Relaxed structures from a DFT study of the reaction TaCl5 → TaCl4* + Cl* (dissociative adsorption) on bare Mo(110)

They can include metastable forms and reference structures, such as a clean host or a free molecule. Learned potentials proposed many of the starting structures, and made any amorphous part.

A slab (Cl5Mo64Ta), relaxed in r2SCAN+rVV10 with the first 32 atoms held:
70
Lattice="10.8912 0 0 -3.6304 10.2683 0 0 0 27.5" pbc="T T F"
Mo 0.908 1.284 6
Mo 3.63 1.284 6
Mo 6.353 1.284 6
Mo 9.076 1.284 6
Mo 0 3.851 6
Mo 2.723 3.851 6
Mo 5.446 3.851 6
Mo 8.168 3.851 6
Mo -0.908 6.418 6
Mo 1.815 6.418 6
Mo 4.538 6.418 6
Mo 7.261 6.418 6
Mo -1.815 8.985 6
Mo 0.908 8.985 6
Mo 3.63 8.985 6
Mo 6.353 8.985 6
Mo 0 0 8.223
Mo 2.723 0 8.223
Mo 5.446 0 8.223
Mo 8.168 0 8.223
Mo -0.908 2.567 8.223
Mo 1.815 2.567 8.223
Mo 4.538 2.567 8.223
Mo 7.261 2.567 8.223
Mo -1.815 5.134 8.223
Mo 0.908 5.134 8.223
Mo 3.63 5.134 8.223
Mo 6.353 5.134 8.223
Mo -2.723 7.701 8.223
Mo 0 7.701 8.223
Mo 2.723 7.701 8.223
Mo 5.446 7.701 8.223
Mo 3.618 1.257 10.443
Mo -0.02 3.84 10.427
Mo 5.456 3.85 10.434
Mo 7.268 6.443 10.432
Mo -1.832 8.977 10.447
Mo 3.647 8.999 10.429
Mo 6.348 8.999 10.447
Mo 0.906 1.281 10.458
Mo 6.34 1.293 10.478
Mo 9.059 1.291 10.459
Mo 2.719 3.851 10.476
Mo 8.159 3.862 10.455
Mo -0.897 6.406 10.455
Mo 1.822 6.416 10.456
Mo 4.537 6.434 10.465
Mo 0.909 8.988 10.47
Mo -2.697 7.727 12.539
Mo 0.006 0.02 12.582
Mo 2.708 0.04 12.619
Mo -0.908 2.579 12.573
Mo 1.735 2.602 12.571
Mo 3.683 5.018 12.643
Mo -1.769 5.134 12.581
Mo 0.898 5.145 12.634
Mo 6.416 5.192 12.601
Mo -0.066 7.723 12.569
Mo 2.704 7.7 12.612
Mo 5.404 7.719 12.632
Mo 1.89 10.184 12.609
Mo 4.545 10.262 12.581
Mo 4.519 2.591 12.698
Mo 7.253 2.592 12.722
Cl 4.187 0.782 14.524
Cl 2.304 6.087 14.509
Ta 5.503 3.953 14.796
Cl 5.929 6.382 14.893
Cl 7.266 2.441 15.275
Cl 4.039 3.838 16.586

A slab (Cl5Mo64Ta), relaxed in r2SCAN+rVV10 with the first 32 atoms held:
70
Lattice="10.8912 0 0 -3.6304 10.2683 0 0 0 27.5" pbc="T T F"
Mo 0.908 1.284 6
Mo 3.63 1.284 6
Mo 6.353 1.284 6
Mo 9.076 1.284 6
Mo 0 3.851 6
Mo 2.723 3.851 6
Mo 5.446 3.851 6
Mo 8.168 3.851 6
Mo -0.908 6.418 6
Mo 1.815 6.418 6
Mo 4.538 6.418 6
Mo 7.261 6.418 6
Mo -1.815 8.985 6
Mo 0.908 8.985 6
Mo 3.63 8.985 6
Mo 6.353 8.985 6
Mo 0 0 8.223
Mo 2.723 0 8.223
Mo 5.446 0 8.223
Mo 8.168 0 8.223
Mo -0.908 2.567 8.223
Mo 1.815 2.567 8.223
Mo 4.538 2.567 8.223
Mo 7.261 2.567 8.223
Mo -1.815 5.134 8.223
Mo 0.908 5.134 8.223
Mo 3.63 5.134 8.223
Mo 6.353 5.134 8.223
Mo -2.723 7.701 8.223
Mo 0 7.701 8.223
Mo 2.723 7.701 8.223
Mo 5.446 7.701 8.223
Mo 0.894 1.254 10.44
Mo 3.614 1.273 10.448
Mo 6.35 1.287 10.445
Mo 9.061 1.296 10.45
Mo 2.711 3.858 10.4
Mo 5.449 3.869 10.447
Mo 4.561 6.44 10.439
Mo 3.613 8.994 10.45
Mo 0.014 3.845 10.462
Mo 8.164 3.859 10.468
Mo -0.883 6.4 10.477
Mo 1.824 6.408 10.462
Mo 7.277 6.413 10.463
Mo -1.806 8.97 10.464
Mo 0.898 8.987 10.468
Mo 6.349 8.988 10.477
Mo 10.864 0 12.545
Mo 5.435 7.725 12.544
Mo 5.466 0 12.598
Mo 8.146 0.015 12.588
Mo 1.789 2.541 12.615
Mo 7.268 2.547 12.598
Mo 4.507 2.588 12.578
Mo 9.927 2.587 12.58
Mo -1.813 5.139 12.594
Mo 6.38 5.122 12.626
Mo 3.644 5.167 12.613
Mo -2.699 7.684 12.586
Mo -0.002 7.697 12.592
Mo 2.686 7.748 12.58
Mo -0.887 10.247 12.626
Mo 1.018 5.055 12.798
Cl 1.861 1.386 14.837
Ta 2.98 3.674 14.838
Cl 4.775 5.492 14.828
Cl 5.059 2.203 14.945
Cl 0.998 5.067 15.27
Cl 3.109 3.599 17.216

A slab (Cl5Mo64Ta), relaxed in r2SCAN+rVV10 with the first 32 atoms held:
70
Lattice="10.8912 0 0 -3.6304 10.2683 0 0 0 27.5" pbc="T T F"
Mo 0.908 1.284 6
Mo 3.63 1.284 6
Mo 6.353 1.284 6
Mo 9.076 1.284 6
Mo 0 3.851 6
Mo 2.723 3.851 6
Mo 5.446 3.851 6
Mo 8.168 3.851 6
Mo -0.908 6.418 6
Mo 1.815 6.418 6
Mo 4.538 6.418 6
Mo 7.261 6.418 6
Mo -1.815 8.985 6
Mo 0.908 8.985 6
Mo 3.63 8.985 6
Mo 6.353 8.985 6
Mo 0 0 8.223
Mo 2.723 0 8.223
Mo 5.446 0 8.223
Mo 8.168 0 8.223
Mo -0.908 2.567 8.223
Mo 1.815 2.567 8.223
Mo 4.538 2.567 8.223
Mo 7.261 2.567 8.223
Mo -1.815 5.134 8.223
Mo 0.908 5.134 8.223
Mo 3.63 5.134 8.223
Mo 6.353 5.134 8.223
Mo -2.723 7.701 8.223
Mo 0 7.701 8.223
Mo 2.723 7.701 8.223
Mo 5.446 7.701 8.223
Mo 9.059 1.27 10.425
Mo 5.409 3.843 10.447
Mo 8.182 3.838 10.445
Mo -0.896 6.419 10.435
Mo 1.81 6.439 10.449
Mo 7.271 6.431 10.425
Mo 0.895 1.281 10.475
Mo 3.63 1.281 10.45
Mo 6.336 1.297 10.476
Mo 2.71 3.836 10.455
Mo -0.007 3.857 10.47
Mo 4.558 6.429 10.464
Mo -1.808 8.991 10.454
Mo 0.917 8.989 10.455
Mo 3.641 8.982 10.473
Mo 6.35 8.992 10.454
Mo -2.697 7.719 12.54
Mo 2.728 0.007 12.593
Mo 10.881 0 12.563
Mo 1.887 2.5 12.604
Mo 7.311 2.532 12.554
Mo 9.956 2.552 12.612
Mo 3.618 5.137 12.571
Mo 6.416 5.146 12.572
Mo 9.053 5.149 12.629
Mo 0.808 5.161 12.634
Mo -0.02 7.709 12.585
Mo 2.645 7.726 12.634
Mo 1.801 10.266 12.587
Mo 4.533 10.262 12.586
Mo 5.444 7.729 12.694
Mo 4.515 2.617 12.766
Cl 0.526 3.362 14.52
Ta 5.073 5.268 14.72
Cl 2.64 6.034 14.766
Cl 7.584 4.909 14.898
Cl 5.522 7.592 15.255
Cl 4.647 2.969 15.353

A slab (Cl5Mo64Ta), relaxed in r2SCAN+rVV10 with the first 32 atoms held:
70
Lattice="10.8912 0 0 -3.6304 10.2683 0 0 0 27.5" pbc="T T F"
Mo 0.908 1.284 6
Mo 3.63 1.284 6
Mo 6.353 1.284 6
Mo 9.076 1.284 6
Mo 0 3.851 6
Mo 2.723 3.851 6
Mo 5.446 3.851 6
Mo 8.168 3.851 6
Mo -0.908 6.418 6
Mo 1.815 6.418 6
Mo 4.538 6.418 6
Mo 7.261 6.418 6
Mo -1.815 8.985 6
Mo 0.908 8.985 6
Mo 3.63 8.985 6
Mo 6.353 8.985 6
Mo 0 0 8.223
Mo 2.723 0 8.223
Mo 5.446 0 8.223
Mo 8.168 0 8.223
Mo -0.908 2.567 8.223
Mo 1.815 2.567 8.223
Mo 4.538 2.567 8.223
Mo 7.261 2.567 8.223
Mo -1.815 5.134 8.223
Mo 0.908 5.134 8.223
Mo 3.63 5.134 8.223
Mo 6.353 5.134 8.223
Mo -2.723 7.701 8.223
Mo 0 7.701 8.223
Mo 2.723 7.701 8.223
Mo 5.446 7.701 8.223
Mo 0.909 1.274 10.446
Mo 0.008 3.847 10.447
Mo 5.439 3.848 10.419
Mo -0.898 6.438 10.439
Mo 1.829 6.41 10.448
Mo -1.833 8.982 10.436
Mo 3.627 8.993 10.439
Mo 3.63 1.277 10.475
Mo 6.35 1.282 10.467
Mo 9.065 1.291 10.466
Mo 8.137 3.849 10.451
Mo 2.716 3.861 10.452
Mo 4.531 6.423 10.451
Mo 7.291 6.42 10.454
Mo 0.903 8.998 10.478
Mo 6.364 8.972 10.47
Mo 0.008 7.72 12.535
Mo 2.679 0.014 12.611
Mo 8.15 0.013 12.585
Mo -0.875 2.518 12.563
Mo 1.751 2.6 12.586
Mo 4.505 2.558 12.563
Mo 6.284 5.099 12.586
Mo -1.757 5.167 12.585
Mo 2.717 7.71 12.578
Mo 5.403 7.751 12.555
Mo 1.888 10.235 12.632
Mo -3.599 10.264 12.584
Mo 7.295 2.597 12.707
Mo 0.944 5.093 12.657
Mo 3.592 5.164 12.653
Mo 8.151 7.681 12.719
Cl 4.179 0.903 14.523
Ta 7.71 5.145 14.716
Cl -0.644 5.022 14.91
Cl 5.178 5.281 14.912
Cl 7.521 2.795 15.289
Cl 7.903 7.496 15.288

A slab (Cl5Mo64Ta), relaxed in r2SCAN+rVV10 with the first 32 atoms held:
70
Lattice="10.8912 0 0 -3.6304 10.2683 0 0 0 27.5" pbc="T T F"
Mo 0.908 1.284 6
Mo 3.63 1.284 6
Mo 6.353 1.284 6
Mo 9.076 1.284 6
Mo 0 3.851 6
Mo 2.723 3.851 6
Mo 5.446 3.851 6
Mo 8.168 3.851 6
Mo -0.908 6.418 6
Mo 1.815 6.418 6
Mo 4.538 6.418 6
Mo 7.261 6.418 6
Mo -1.815 8.985 6
Mo 0.908 8.985 6
Mo 3.63 8.985 6
Mo 6.353 8.985 6
Mo 0 0 8.223
Mo 2.723 0 8.223
Mo 5.446 0 8.223
Mo 8.168 0 8.223
Mo -0.908 2.567 8.223
Mo 1.815 2.567 8.223
Mo 4.538 2.567 8.223
Mo 7.261 2.567 8.223
Mo -1.815 5.134 8.223
Mo 0.908 5.134 8.223
Mo 3.63 5.134 8.223
Mo 6.353 5.134 8.223
Mo -2.723 7.701 8.223
Mo 0 7.701 8.223
Mo 2.723 7.701 8.223
Mo 5.446 7.701 8.223
Mo 0.893 1.265 10.433
Mo 2.726 3.848 10.422
Mo 8.188 3.854 10.437
Mo -0.909 6.419 10.434
Mo 4.551 6.437 10.433
Mo 7.271 6.409 10.444
Mo -1.804 8.978 10.444
Mo 0.911 8.965 10.437
Mo 3.635 1.287 10.482
Mo 6.34 1.293 10.474
Mo 9.061 1.29 10.469
Mo -0.001 3.83 10.452
Mo 5.443 3.845 10.482
Mo 1.835 6.425 10.452
Mo 3.619 8.996 10.469
Mo 6.354 8.984 10.476
Mo 7.278 2.553 12.628
Mo 9.944 2.582 12.63
Mo 0.891 5.146 12.554
Mo 6.407 5.117 12.573
Mo 9.055 5.148 12.577
Mo -2.696 7.682 12.58
Mo -0.02 7.716 12.578
Mo 2.696 7.734 12.63
Mo 5.47 7.688 12.552
Mo -3.61 10.25 12.552
Mo -0.873 10.224 12.573
Mo 4.594 10.229 12.587
Mo 1.834 10.256 12.628
Mo 1.83 2.536 12.66
Mo 4.435 2.64 12.742
Mo 3.665 5.13 12.659
Cl 5.913 1.593 14.531
Cl 0.59 2.251 14.844
Ta 2.379 4.094 14.807
Cl 3.52 6.394 14.844
Cl 0.399 5.493 15.028
Cl 3.667 3.182 16.483

A slab (Cl5Mo64Ta), relaxed in r2SCAN+rVV10 with the first 32 atoms held:
70
Lattice="10.8912 0 0 -3.6304 10.2683 0 0 0 27.5" pbc="T T F"
Mo 0.908 1.284 6
Mo 3.63 1.284 6
Mo 6.353 1.284 6
Mo 9.076 1.284 6
Mo 0 3.851 6
Mo 2.723 3.851 6
Mo 5.446 3.851 6
Mo 8.168 3.851 6
Mo -0.908 6.418 6
Mo 1.815 6.418 6
Mo 4.538 6.418 6
Mo 7.261 6.418 6
Mo -1.815 8.985 6
Mo 0.908 8.985 6
Mo 3.63 8.985 6
Mo 6.353 8.985 6
Mo 0 0 8.223
Mo 2.723 0 8.223
Mo 5.446 0 8.223
Mo 8.168 0 8.223
Mo -0.908 2.567 8.223
Mo 1.815 2.567 8.223
Mo 4.538 2.567 8.223
Mo 7.261 2.567 8.223
Mo -1.815 5.134 8.223
Mo 0.908 5.134 8.223
Mo 3.63 5.134 8.223
Mo 6.353 5.134 8.223
Mo -2.723 7.701 8.223
Mo 0 7.701 8.223
Mo 2.723 7.701 8.223
Mo 5.446 7.701 8.223
Mo 0.917 1.251 10.446
Mo 2.733 3.866 10.434
Mo 8.163 3.867 10.43
Mo -1.826 8.974 10.439
Mo 0.899 8.974 10.439
Mo 6.352 8.983 10.438
Mo 3.629 1.31 10.453
Mo 6.34 1.289 10.491
Mo 9.082 1.283 10.487
Mo 5.458 3.845 10.457
Mo -0.01 3.858 10.452
Mo -0.897 6.413 10.454
Mo 1.803 6.432 10.456
Mo 4.545 6.421 10.459
Mo 7.259 6.414 10.462
Mo 3.635 8.988 10.453
Mo 9.943 2.608 12.544
Mo 3.655 5.142 12.547
Mo 8.142 7.683 12.543
Mo 5.486 0.007 12.58
Mo 1.811 2.614 12.576
Mo 7.209 2.594 12.641
Mo 6.363 5.091 12.597
Mo 9.048 5.131 12.581
Mo 0.85 5.171 12.64
Mo 0.043 7.678 12.647
Mo 2.732 7.693 12.575
Mo 5.429 7.713 12.583
Mo -0.89 10.216 12.597
Mo 4.62 10.195 12.61
Mo 0.008 0.007 12.715
Mo 4.453 2.607 12.747
Cl 7.026 0.857 14.53
Ta 2.173 1.273 14.732
Cl 1.064 3.58 14.855
Cl -0.393 9.249 14.938
Cl 0.046 0.258 15.28
Cl 4.218 2.414 15.33

A slab (Cl5Mo64Ta), relaxed in r2SCAN+rVV10 with the first 32 atoms held:
70
Lattice="10.8912 0 0 -3.6304 10.2683 0 0 0 25" pbc="T T F"
Mo 0.908 1.284 6
Mo 3.63 1.284 6
Mo 6.353 1.284 6
Mo 9.076 1.284 6
Mo 0 3.851 6
Mo 2.723 3.851 6
Mo 5.446 3.851 6
Mo 8.168 3.851 6
Mo -0.908 6.418 6
Mo 1.815 6.418 6
Mo 4.538 6.418 6
Mo 7.261 6.418 6
Mo -1.815 8.985 6
Mo 0.908 8.985 6
Mo 3.63 8.985 6
Mo 6.353 8.985 6
Mo 0 0 8.223
Mo 2.723 0 8.223
Mo 5.446 0 8.223
Mo 8.168 0 8.223
Mo -0.908 2.567 8.223
Mo 1.815 2.567 8.223
Mo 4.538 2.567 8.223
Mo 7.261 2.567 8.223
Mo -1.815 5.134 8.223
Mo 0.908 5.134 8.223
Mo 3.63 5.134 8.223
Mo 6.353 5.134 8.223
Mo -2.723 7.701 8.223
Mo 0 7.701 8.223
Mo 2.723 7.701 8.223
Mo 5.446 7.701 8.223
Mo 3.618 1.257 10.444
Mo -0.02 3.84 10.427
Mo 5.456 3.85 10.434
Mo 7.268 6.443 10.432
Mo -1.832 8.977 10.447
Mo 3.647 8.999 10.429
Mo 6.348 8.999 10.447
Mo 0.906 1.281 10.458
Mo 6.34 1.293 10.478
Mo 9.059 1.291 10.459
Mo 2.719 3.851 10.475
Mo 8.159 3.862 10.455
Mo -0.897 6.406 10.455
Mo 1.822 6.416 10.456
Mo 4.537 6.434 10.465
Mo 0.909 8.988 10.47
Mo -2.697 7.727 12.539
Mo 0.006 0.02 12.582
Mo 2.708 0.04 12.619
Mo -0.908 2.579 12.573
Mo 1.735 2.602 12.571
Mo 3.683 5.018 12.643
Mo -1.769 5.134 12.581
Mo 0.898 5.145 12.634
Mo 6.417 5.192 12.601
Mo -0.066 7.723 12.569
Mo 2.704 7.7 12.612
Mo 5.404 7.719 12.632
Mo 1.89 10.184 12.609
Mo 4.545 10.262 12.581
Mo 4.519 2.591 12.698
Mo 7.252 2.593 12.722
Cl 4.187 0.782 14.524
Cl 2.304 6.087 14.509
Ta 5.501 3.954 14.796
Cl 5.93 6.382 14.893
Cl 7.265 2.442 15.275
Cl 4.039 3.839 16.587

A slab (Cl5Mo64Ta), relaxed in r2SCAN+rVV10 with the first 32 atoms held:
70
Lattice="10.8912 0 0 -3.6304 10.2683 0 0 0 25" pbc="T T F"
Mo 0.908 1.284 6
Mo 3.63 1.284 6
Mo 6.353 1.284 6
Mo 9.076 1.284 6
Mo 0 3.851 6
Mo 2.723 3.851 6
Mo 5.446 3.851 6
Mo 8.168 3.851 6
Mo -0.908 6.418 6
Mo 1.815 6.418 6
Mo 4.538 6.418 6
Mo 7.261 6.418 6
Mo -1.815 8.985 6
Mo 0.908 8.985 6
Mo 3.63 8.985 6
Mo 6.353 8.985 6
Mo 0 0 8.223
Mo 2.723 0 8.223
Mo 5.446 0 8.223
Mo 8.168 0 8.223
Mo -0.908 2.567 8.223
Mo 1.815 2.567 8.223
Mo 4.538 2.567 8.223
Mo 7.261 2.567 8.223
Mo -1.815 5.134 8.223
Mo 0.908 5.134 8.223
Mo 3.63 5.134 8.223
Mo 6.353 5.134 8.223
Mo -2.723 7.701 8.223
Mo 0 7.701 8.223
Mo 2.723 7.701 8.223
Mo 5.446 7.701 8.223
Mo 0.894 1.254 10.44
Mo 3.614 1.273 10.448
Mo 6.35 1.287 10.445
Mo 9.061 1.296 10.45
Mo 2.711 3.858 10.4
Mo 5.449 3.869 10.447
Mo 4.561 6.44 10.439
Mo 3.613 8.994 10.45
Mo 0.014 3.845 10.462
Mo 8.164 3.859 10.468
Mo -0.883 6.4 10.477
Mo 1.824 6.408 10.462
Mo 7.277 6.413 10.463
Mo -1.806 8.97 10.464
Mo 0.898 8.987 10.468
Mo 6.349 8.988 10.477
Mo 10.864 0 12.545
Mo 5.435 7.725 12.544
Mo 5.466 0 12.598
Mo 8.146 0.015 12.588
Mo 1.789 2.541 12.615
Mo 7.268 2.547 12.598
Mo 4.507 2.588 12.578
Mo 9.927 2.587 12.58
Mo -1.813 5.139 12.594
Mo 6.38 5.122 12.626
Mo 3.644 5.167 12.613
Mo -2.699 7.684 12.586
Mo -0.002 7.697 12.592
Mo 2.686 7.748 12.58
Mo -0.887 10.247 12.626
Mo 1.018 5.055 12.798
Cl 1.861 1.386 14.837
Ta 2.98 3.674 14.838
Cl 4.775 5.492 14.828
Cl 5.059 2.203 14.945
Cl 0.998 5.067 15.27
Cl 3.109 3.599 17.216

A slab (Cl5Mo64Ta), relaxed in r2SCAN+rVV10 with the first 32 atoms held:
70
Lattice="10.8912 0 0 -3.6304 10.2683 0 0 0 25" pbc="T T F"
Mo 0.908 1.284 6
Mo 3.63 1.284 6
Mo 6.353 1.284 6
Mo 9.076 1.284 6
Mo 0 3.851 6
Mo 2.723 3.851 6
Mo 5.446 3.851 6
Mo 8.168 3.851 6
Mo -0.908 6.418 6
Mo 1.815 6.418 6
Mo 4.538 6.418 6
Mo 7.261 6.418 6
Mo -1.815 8.985 6
Mo 0.908 8.985 6
Mo 3.63 8.985 6
Mo 6.353 8.985 6
Mo 0 0 8.223
Mo 2.723 0 8.223
Mo 5.446 0 8.223
Mo 8.168 0 8.223
Mo -0.908 2.567 8.223
Mo 1.815 2.567 8.223
Mo 4.538 2.567 8.223
Mo 7.261 2.567 8.223
Mo -1.815 5.134 8.223
Mo 0.908 5.134 8.223
Mo 3.63 5.134 8.223
Mo 6.353 5.134 8.223
Mo -2.723 7.701 8.223
Mo 0 7.701 8.223
Mo 2.723 7.701 8.223
Mo 5.446 7.701 8.223
Mo 3.63 1.281 10.45
Mo 9.059 1.27 10.425
Mo 5.409 3.842 10.447
Mo 8.182 3.838 10.445
Mo -0.896 6.419 10.435
Mo 1.81 6.439 10.45
Mo 7.271 6.431 10.425
Mo 0.896 1.281 10.475
Mo 6.336 1.297 10.475
Mo 2.71 3.836 10.455
Mo -0.007 3.857 10.47
Mo 4.558 6.429 10.464
Mo -1.808 8.991 10.454
Mo 0.917 8.989 10.455
Mo 3.64 8.982 10.473
Mo 6.35 8.992 10.454
Mo -2.697 7.719 12.54
Mo 2.728 0.007 12.594
Mo 10.881 0 12.563
Mo 1.887 2.5 12.604
Mo 7.311 2.532 12.554
Mo 9.956 2.552 12.611
Mo 3.618 5.137 12.571
Mo 6.416 5.146 12.573
Mo 9.053 5.149 12.629
Mo 0.808 5.162 12.634
Mo -0.02 7.709 12.585
Mo 2.645 7.726 12.634
Mo 1.801 10.266 12.587
Mo 4.533 10.262 12.586
Mo 5.444 7.728 12.694
Mo 4.516 2.617 12.766
Cl 0.526 3.362 14.52
Ta 5.073 5.268 14.72
Cl 2.64 6.034 14.765
Cl 7.584 4.909 14.898
Cl 5.521 7.593 15.255
Cl 4.648 2.968 15.353
